Relaxed structures: Pm-3m CoAl(110) on P-4m2 Ga2AsP(100) [zincblende (110)]

2 cells of CoAl(110) on 1 of Ga2AsP(100), with [1-10] along [010]; the film is strained by −1.3% and −1.8% in the plane and +0.7% along its normal. The learned potential PET-MAD placed the film on the substrate, for up to three pairs of terminations. DFT then relaxed up to 6 Å on each side of the interface, with the rest of the substrate held and the rest of the film rigid, and the same atoms of each slab alone.

The strained slab of Pm-3m CoAl(110) alone (12 Al and 12 Co atoms), relaxed in r2SCAN+rVV10:
24
Lattice="3.9122 0 0 0 5.5611 0 0 0 24" pbc="T T F"
Al 0.144 0.007 6.849
Al 0.144 2.787 6.849
Co 2.101 1.397 7.064
Co 2.101 4.178 7.064
Al 2.101 0.007 8.974
Co 0.145 1.397 8.998
Al 2.101 2.787 8.974
Co 0.145 4.178 8.998
Al 0.145 0.007 10.98
Co 2.101 1.397 10.995
Al 0.145 2.787 10.98
Co 2.101 4.178 10.995
Al 2.101 0.007 13.003
Co 0.145 1.397 12.99
Al 2.101 2.787 13.003
Co 0.145 4.178 12.99
Al 0.145 0.007 15.003
Co 2.101 1.397 14.961
Al 0.145 2.787 15.003
Co 2.101 4.177 14.961
Co 0.144 1.396 16.904
Co 0.144 4.177 16.904
Al 2.1 0.008 17.084
Al 2.1 2.789 17.084

The interface (12 Al, 6 As, 12 Co, 12 Ga and 6 P atoms), relaxed in r2SCAN+rVV10:
48
Lattice="3.9122 0 0 0 5.5611 0 0 0 48" pbc="T T F"
P 1.956 2.947 7.078
Ga 3.911 1.808 7.619
Ga 1.962 4.116 9.145
As 0.005 5.553 9.189
P 1.958 2.796 11.146
Ga 0.002 1.444 11.16
As 0 0 13.107
Ga 1.956 4.122 13.107
Ga 0 1.439 15.063
P 1.956 2.781 15.063
As 0 0 17.019
Ga 1.956 4.122 17.019
Ga 0 1.439 18.975
P 1.956 2.781 18.975
As 0 0 20.931
Ga 1.956 4.122 20.931
Ga 0 1.439 22.888
P 1.956 2.781 22.888
As 3.89 0 24.85
Ga 1.934 4.131 24.83
Ga 3.895 1.462 26.787
P 1.932 2.783 26.773
Ga 1.754 4.125 28.676
As 3.761 0.142 28.846
Al 2.232 2.611 30.841
Co 0.318 4.053 30.775
Co 0.263 1.221 30.875
Al 2.219 5.474 30.969
Al 0.261 2.665 32.832
Co 2.209 1.285 32.907
Co 2.222 4.043 32.877
Al 0.259 5.44 32.87
Co 0.259 1.276 34.873
Al 2.217 2.663 34.89
Co 0.262 4.05 34.865
Al 2.216 5.443 34.888
Co 2.216 1.272 36.88
Al 0.26 2.663 36.892
Co 2.216 4.053 36.88
Al 0.26 5.443 36.892
Co 0.26 1.272 38.851
Al 2.216 2.663 38.892
Co 0.26 4.052 38.851
Al 2.216 5.443 38.892
Co 2.216 1.272 40.793
Co 2.216 4.052 40.793
Al 0.26 2.664 40.974
Al 0.26 5.445 40.974
